Relaxed surfaces of RbPb2I5 (I4/mcm)

Miller indices refer to the conventional cell with roughly a = 9.0 Å, c = 15.4 Å. A slab's termination, or an adsorbate's site, needn't be the most stable one. Unless it was free, the lattice is the bulk crystal's, which may come from another functional.

A (213) slab (80 I, 32 Pb and 16 Rb atoms), relaxed in r2SCAN+rVV10 with the first 54 atoms held:
128
Lattice="19.9899 0 0 -3.998 19.4295 0 0 0 28.4812" pbc="T T F"
Pb 4.068 7.007 12.162
Pb 2.069 16.722 12.162
I 13.378 4.395 12.292
I 11.379 14.11 12.292
I 12.149 0.223 12.439
I 10.15 9.938 12.439
I 6.612 4.586 12.535
I 4.613 14.301 12.535
Pb -0.643 7.361 12.613
Pb -2.642 17.076 12.613
Pb 12.637 7.447 12.723
I 15.992 7.404 12.668
I 13.993 17.119 12.668
Pb 10.638 17.162 12.723
I 7.381 0.507 12.801
I 5.382 10.222 12.801
I 1.844 4.87 12.897
I -0.155 14.585 12.897
I 0.615 0.698 13.044
I -1.384 10.413 13.044
Pb 7.926 7.801 13.174
Pb 5.927 17.516 13.174
I 15.837 0.982 13.406
I 13.838 10.697 13.406
Rb 9.995 3.164 13.454
Rb 7.996 12.878 13.454
I 1.999 8.638 14.241
I 0 18.353 14.241
Rb 15.992 4.398 15.027
Rb 13.993 14.112 15.027
I 10.15 6.579 15.075
I 8.151 16.294 15.075
Pb 16.062 9.475 15.307
Pb 14.063 19.19 15.307
I 5.382 6.863 15.437
I 3.383 16.578 15.437
I 4.153 2.691 15.584
I 2.154 12.406 15.584
I -1.384 7.054 15.68
I -3.383 16.769 15.68
Pb 13.35 0.114 15.758
I 9.995 0.157 15.813
Pb 11.351 9.829 15.758
I 7.996 9.872 15.813
Pb 6.64 0.2 15.868
I 19.375 2.975 15.946
Pb 4.641 9.915 15.868
I 17.376 12.69 15.946
I 13.838 7.338 16.042
I 11.839 17.053 16.042
I 12.609 3.166 16.19
I 10.61 12.881 16.19
Pb 1.929 0.554 16.319
Pb -0.07 10.269 16.319
I 16.164 13.614 7.749
I 14.676 2.551 8.786
I 6.203 1.696 8.889
Rb 9.946 9.266 8.933
I 4.152 11.401 8.918
I 12.439 11.991 8.896
Rb 8.081 18.952 8.94
I 18.111 7.287 9.03
I 1.072 2.081 9.071
I -0.58 11.575 9.22
I 3.981 5.161 9.345
I 16.163 17.368 9.306
Pb 12.259 4.456 9.421
I 1.982 14.919 9.373
Pb 7.067 4.432 9.528
Pb 10.295 14.132 9.453
Pb 4.997 14.156 9.504
I 10.06 2.454 9.59
I 13.466 7.829 9.573
I 8.002 12.206 9.639
I 11.43 17.54 9.583
Pb -1.305 14.38 9.748
Pb 14.332 15.03 9.72
Pb 0.88 4.918 9.906
I 6.709 7.928 10.049
Rb 16.038 10.5 10.115
I 4.765 17.704 10.076
Pb 15.968 5.524 10.156
Rb 17.935 0.663 10.33
I 1.77 8.252 10.376
I -0.202 17.949 10.393
I 10.086 6.208 11.033
I 8.071 15.939 11.087
Rb 3.922 1.893 11.659
I 18.134 4.048 11.775
Rb 2.004 11.661 11.815
I 16.167 13.783 11.853
I 5.822 13.208 16.629
I 7.853 3.513 16.706
Rb -0.006 15.329 16.666
Rb 2.075 5.668 16.822
I 15.9 1.353 17.448
I 13.918 11.051 17.394
I 2.201 9.041 18.088
I 0.229 18.738 18.106
Rb 8.052 6.899 18.151
Pb 10.018 2.037 18.325
I 17.224 9.286 18.405
Rb 5.951 16.49 18.366
I 15.28 19.063 18.432
Pb 5.117 2.643 18.575
Pb 3.304 12.611 18.733
Pb 7.657 11.961 18.761
I 13.987 14.784 18.842
I 15.926 5.107 18.891
I 10.559 9.451 18.898
I 8.523 19.162 18.909
Pb 18.92 3.129 18.954
Pb 16.992 12.835 18.977
Pb 11.694 12.858 19.028
I 2.016 2.4 19.136
Pb 13.728 3.105 19.061
I 0.017 12.071 19.108
I 5.826 9.623 19.175
I 2.579 15.415 19.261
I 4.925 5.48 19.41
I 7.875 0.274 19.451
Rb 13.908 8.039 19.541
Rb 12.043 17.724 19.548
I -0.206 5.866 19.592
I 9.55 14.999 19.586
I -2.153 15.589 19.563
I 11.311 5.01 19.695
I 5.825 13.377 20.733

A (301) slab (80 I, 32 Pb and 16 Rb atoms), relaxed in r2SCAN+rVV10 with the first 46 atoms held:
128
Lattice="17.8795 0 0 -4.4699 23.3602 0 0 0 27.7016" pbc="T T F"
I 7.565 5.998 11.867
I 16.505 5.998 11.867
I 1.375 21.528 12.093
I 10.314 21.528 12.093
Pb 1.438 8.082 12.337
Pb 10.378 8.082 12.337
Pb 3.032 0.275 12.439
Pb 11.972 0.275 12.439
I 4.47 15.859 12.388
I 13.41 15.859 12.388
I -1.375 10.189 12.684
I 7.565 10.189 12.684
I 5.845 2.359 12.91
I 14.784 2.359 12.91
Rb 4.47 19.609 13.12
Rb 13.41 19.609 13.12
I 1.375 13.5 13.329
I 10.314 13.5 13.329
I 3.095 5.669 13.555
I 12.035 5.669 13.555
Pb -1.438 15.583 13.8
Pb 7.502 15.583 13.8
I 0 0 13.851
I 8.94 0 13.851
Pb 5.908 7.777 13.902
Pb 14.848 7.777 13.902
I 1.375 17.691 14.146
I 10.314 17.691 14.146
I 3.095 9.86 14.372
I 12.035 9.86 14.372
Rb 0 3.751 14.582
Rb 8.94 3.751 14.582
I -1.375 21.002 14.792
I 7.565 21.002 14.792
I 5.845 13.171 15.018
I 14.784 13.171 15.018
I 0 7.502 15.313
I 8.94 7.502 15.313
Pb 1.438 23.085 15.262
Pb 10.378 23.085 15.262
Pb 3.032 15.278 15.364
Pb 11.972 15.278 15.364
I 3.095 1.833 15.609
I 12.035 1.833 15.609
I -3.095 17.362 15.835
I 5.845 17.362 15.835
I 8.564 16.87 7.763
I 7.715 2.685 8.15
I 14.819 10.846 8.093
Pb 12.066 9.11 8.219
I 6.164 11.062 8.213
Pb 10.45 1.377 8.535
I 16.49 3.195 8.574
I 12.075 14.34 8.77
I 3.145 14.397 8.847
I 10.256 6.637 8.922
Rb 8.959 20.405 8.968
Rb -0.071 20.606 8.969
I 1.298 6.756 9.207
I 13.473 0.71 9.339
I 4.442 0.841 9.418
Pb 5.795 16.355 9.519
Pb 14.535 16.258 9.613
I 2.993 18.51 9.637
I 12.094 18.603 9.615
Pb -1.005 8.912 9.683
Pb 7.412 8.963 9.779
I 1.27 10.79 9.862
I 10.253 10.813 9.875
I 5.52 22.034 9.932
Rb 13.559 4.547 10.229
Rb 4.338 4.617 10.16
Pb 10.169 16.227 10.327
I -1.319 14.078 10.411
I -3.162 21.88 10.442
Pb 16.692 1.069 10.704
I 7.54 14.077 10.673
Pb 7.193 0.668 10.838
I 13.363 8.253 10.801
I 4.524 8.314 10.928
Pb 1.579 16.005 10.967
I 10.423 2.805 11.185
I -1.293 18.115 11.22
I 1.419 2.742 11.396
Rb 4.379 12.043 11.437
Rb 13.433 12.105 11.518
I 7.466 18.25 11.466
I 14.884 5.11 16.235
Rb 8.917 11.255 16.184
Rb 0.091 11.317 16.265
I 3.05 20.618 16.306
I 5.763 5.245 16.481
I 11.926 20.555 16.517
Pb 2.891 7.355 16.734
I -0.054 15.046 16.774
I 8.986 15.108 16.901
Pb -2.723 22.692 16.864
I 14.81 9.283 17.028
Pb 5.657 22.291 16.998
I 7.632 1.48 17.26
I 5.789 9.282 17.291
Pb 12.18 7.133 17.374
Rb 0.132 18.743 17.542
Rb 8.79 18.813 17.473
I 16.829 1.326 17.769
I 12.096 12.547 17.827
I 3.2 12.57 17.84
Pb 14.937 14.397 17.922
Pb 5.475 14.448 18.019
I 1.477 4.85 18.065
I 10.256 4.757 18.086
Pb 7.814 7.102 18.089
Pb -1.325 7.005 18.183
I 0.028 22.519 18.284
I 8.876 22.65 18.363
I 3.172 16.604 18.495
Rb 4.541 2.754 18.732
Rb 13.39 2.956 18.733
I 12.093 16.723 18.78
I 1.325 8.963 18.855
I 10.274 9.02 18.931
I 5.86 20.166 19.128
Pb 11.899 21.983 19.166
I -1.694 12.298 19.488
Pb 10.283 14.25 19.482
I 7.53 12.514 19.608
I -3.246 20.675 19.552
I 13.785 6.49 19.938

A (001) slab (20 I, 8 Pb and 4 Rb atoms), relaxed in r2SCAN+rVV10 with the first 14 atoms held:
32
Lattice="8.9398 0 0 0 8.9398 0 0 0 31.1857" pbc="T T F"
I 3.095 1.375 13.458
I 7.565 3.095 13.458
I 1.375 5.845 13.458
I 5.845 7.565 13.458
I 0 0 15.593
Pb 5.908 1.438 15.593
Pb 1.438 3.032 15.593
I 4.47 4.47 15.593
Pb 7.502 5.908 15.593
Pb 3.032 7.502 15.593
I 3.095 1.375 17.728
I 7.565 3.095 17.728
I 1.375 5.845 17.728
I 5.845 7.565 17.728
I 4.47 4.47 7.029
Pb 7.206 3.462 8.17
Pb 1.734 5.478 8.17
I 1.421 2.942 9.717
I 7.519 5.998 9.717
I 5.964 1.55 9.972
I 2.976 7.39 9.972
Rb 0 0 11.741
Rb 4.47 4.47 11.706
Rb 4.47 4.47 19.445
Rb 0 0 19.479
I 1.494 2.92 21.214
I 7.446 6.02 21.214
I 5.891 1.528 21.469
I 3.049 7.412 21.469
Pb 2.736 1.008 23.016
Pb 6.204 7.932 23.016
I 0 0 24.156

A (001) slab (30 I, 12 Pb and 6 Rb atoms), relaxed in r2SCAN+rVV10 with the first 18 atoms held:
48
Lattice="8.9398 0 0 0 8.9398 0 0 0 38.8285" pbc="T T F"
Rb 0 0 15.593
Rb 4.47 4.47 15.593
I 3.095 1.375 17.279
I 7.565 3.095 17.279
I 1.375 5.845 17.279
I 5.845 7.565 17.279
I 0 0 19.414
Pb 5.908 1.438 19.414
Pb 1.438 3.032 19.414
I 4.47 4.47 19.414
Pb 7.502 5.908 19.414
Pb 3.032 7.502 19.414
I 3.095 1.375 21.549
I 7.565 3.095 21.549
I 1.375 5.845 21.549
I 5.845 7.565 21.549
Rb 0 0 23.236
Rb 4.47 4.47 23.236
Rb 0 0 8.224
I 5.876 1.382 9.545
I 1.382 3.063 9.545
I 7.558 5.876 9.545
I 3.063 7.558 9.545
Pb 3.02 1.481 11.704
Pb 7.458 3.02 11.704
I 4.47 4.47 11.677
Pb 1.481 5.92 11.704
Pb 5.92 7.458 11.704
I 0 0 11.823
I 5.84 1.396 13.847
I 1.396 3.1 13.847
I 7.544 5.84 13.847
I 3.1 7.544 13.847
I 5.84 1.396 24.982
I 1.396 3.1 24.982
I 7.544 5.84 24.982
I 3.1 7.544 24.982
I 0 0 27.006
Pb 3.02 1.481 27.125
Pb 7.458 3.02 27.125
Pb 1.481 5.92 27.125
Pb 5.92 7.458 27.125
I 4.47 4.47 27.151
I 5.876 1.382 29.284
I 1.382 3.063 29.284
I 7.558 5.876 29.284
I 3.063 7.558 29.284
Rb 0 0 30.605
